Relaxed crystal structures

Ca4IrPd (C2/c), relaxed in r2SCAN:
{"group": "C2/c", "cell": {"a": 9.165, "b": 13.411, "c": 6.336, "beta": 122.87}, "sites": [["Ca", "8f", 0.1227, 0.173, 0.0914], ["Ca", "8f", 0.2031, 0.44, 0.2705], ["Ir", "4e", 0, 0.0019, 0.25], ["Pd", "4e", 0, 0.638, 0.25]]}

CaPd2Sn (Fm-3m), relaxed in r2SCAN:
{"group": "Fm-3m", "cell": {"a": 6.723}, "sites": [["Ca", "4a", 0, 0, 0], ["Sn", "4b", 0.5, 0.5, 0.5], ["Pd", "8c", 0.25, 0.25, 0.25]]}

IrPd4In5 (Cmmm), relaxed in r2SCAN:
{"group": "Cmmm", "cell": {"a": 4.683, "b": 23.455, "c": 3.149}, "sites": [["Ir", "2a", 0, 0, 0], ["Pd", "4i", 0, 0.398, 0], ["Pd", "4i", 0, 0.1976, 0], ["In", "2c", 0.5, 0, 0.5], ["In", "4j", 0, 0.0986, 0.5], ["In", "4j", 0, 0.2983, 0.5]]}

CaPdTl2 (Cmcm), relaxed in r2SCAN:
{"group": "Cmcm", "cell": {"a": 4.293, "b": 10.87, "c": 8.244}, "sites": [["Ca", "4c", 0, 0.4324, 0.25], ["Pd", "4c", 0, 0.7188, 0.25], ["Tl", "8f", 0, 0.1415, 0.0482]]}

Ca3Pd4Pb13 (Pm-3n), relaxed in r2SCAN:
{"group": "Pm-3n", "cell": {"a": 10.227}, "sites": [["Pb", "2a", 0, 0, 0], ["Ca", "6d", 0.25, 0.5, 0], ["Pd", "8e", 0.25, 0.25, 0.25], ["Pb", "24k", 0, 0.3084, 0.1543]]}

CaPdPb2 (Cmcm), relaxed in r2SCAN:
{"group": "Cmcm", "cell": {"a": 4.541, "b": 11.422, "c": 7.785}, "sites": [["Ca", "4c", 0, 0.4289, 0.25], ["Pd", "4c", 0, 0.7009, 0.25], ["Pb", "8f", 0, 0.1412, 0.0439]]}

IrPd2Pb6 (I4/mcm), relaxed in r2SCAN:
{"group": "I4/mcm", "cell": {"a": 6.865, "c": 17.72}, "sites": [["Ir", "4a", 0, 0, 0.25], ["Pd", "8f", 0, 0, 0.0831], ["Pb", "8h", 0.164, 0.664, 0], ["Pb", "16l", 0.1627, 0.6627, 0.3306]]}

Ca3Pd4Sn13 (Pm-3n), relaxed in r2SCAN:
{"group": "Pm-3n", "cell": {"a": 9.853}, "sites": [["Sn", "2a", 0, 0, 0], ["Ca", "6d", 0.25, 0.5, 0], ["Pd", "8e", 0.25, 0.25, 0.25], ["Sn", "24k", 0, 0.3095, 0.1516]]}

Ca3Pd4Pb13 (P42/mmc), relaxed in r2SCAN:
{"group": "P4_2/mmc", "cell": {"a": 10.189, "c": 10.408}, "sites": [["Ca", "2d", 0, 0.5, 0.5], ["Ca", "4m", 0.2507, 0.5, 0], ["Pb", "2e", 0, 0, 0.25], ["Pd", "8n", 0.2519, 0.2519, 0.25], ["Pb", "8p", 0.5, 0.315, 0.1534], ["Pb", "8o", 0, 0.3418, 0.1794], ["Pb", "8q", 0.1949, 0.1555, 0]]}

Ca3Pd4Pb13 (Pmma), relaxed in r2SCAN:
{"group": "Pmma", "cell": {"a": 7.615, "b": 4.597, "c": 30.703}, "sites": [["Ca", "2f", 0.25, 0.5, 0.9725], ["Ca", "2e", 0.25, 0, 0.158], ["Ca", "2e", 0.25, 0, 0.7857], ["Pd", "2f", 0.25, 0.5, 0.0735], ["Pd", "2e", 0.25, 0, 0.8872], ["Pd", "2e", 0.25, 0, 0.2534], ["Pd", "2f", 0.25, 0.5, 0.7045], ["Pb", "4i", 0.0426, 0, 0.0524], ["Pb", "4j", 0.5432, 0.5, 0.1346], ["Pb", "4j", 0.0435, 0.5, 0.2394], ["Pb", "4i", 0.5186, 0, 0.3213], ["Pb", "2f", 0.25, 0.5, 0.3858], ["Pb", "2f", 0.25, 0.5, 0.6128], ["Pb", "4i", 0.0056, 0, 0.4399], ["Pb", "2f", 0.25, 0.5, 0.4957]]}
